Relaxed crystal structures

Zr4W3Os9 (Pm-3m), relaxed in r2SCAN:
{"group": "Pm-3m", "cell": {"a": 6.371}, "sites": [["Zr", "1a", 0, 0, 0], ["Zr", "3c", 0, 0.5, 0.5], ["W", "3d", 0.5, 0, 0], ["Os", "1b", 0.5, 0.5, 0.5], ["Os", "8g", 0.2421, 0.2421, 0.2421]]}

Zr4W3Re9 (Pm-3m), relaxed in r2SCAN:
{"group": "Pm-3m", "cell": {"a": 6.389}, "sites": [["Zr", "1a", 0, 0, 0], ["Zr", "3c", 0, 0.5, 0.5], ["W", "3d", 0.5, 0, 0], ["Re", "1b", 0.5, 0.5, 0.5], ["Re", "8g", 0.2501, 0.2501, 0.2501]]}

Zr4Os8Si3B (Pm-3m), relaxed in r2SCAN:
{"group": "Pm-3m", "cell": {"a": 6.19}, "sites": [["Zr", "1a", 0, 0, 0], ["Zr", "3c", 0, 0.5, 0.5], ["Si", "3d", 0.5, 0, 0], ["B", "1b", 0.5, 0.5, 0.5], ["Os", "8g", 0.2511, 0.2511, 0.2511]]}

HfZr3N3 (Pm-3m), relaxed in r2SCAN:
{"group": "Pm-3m", "cell": {"a": 4.569}, "sites": [["Hf", "1a", 0, 0, 0], ["Zr", "3c", 0, 0.5, 0.5], ["N", "3d", 0.5, 0, 0]]}
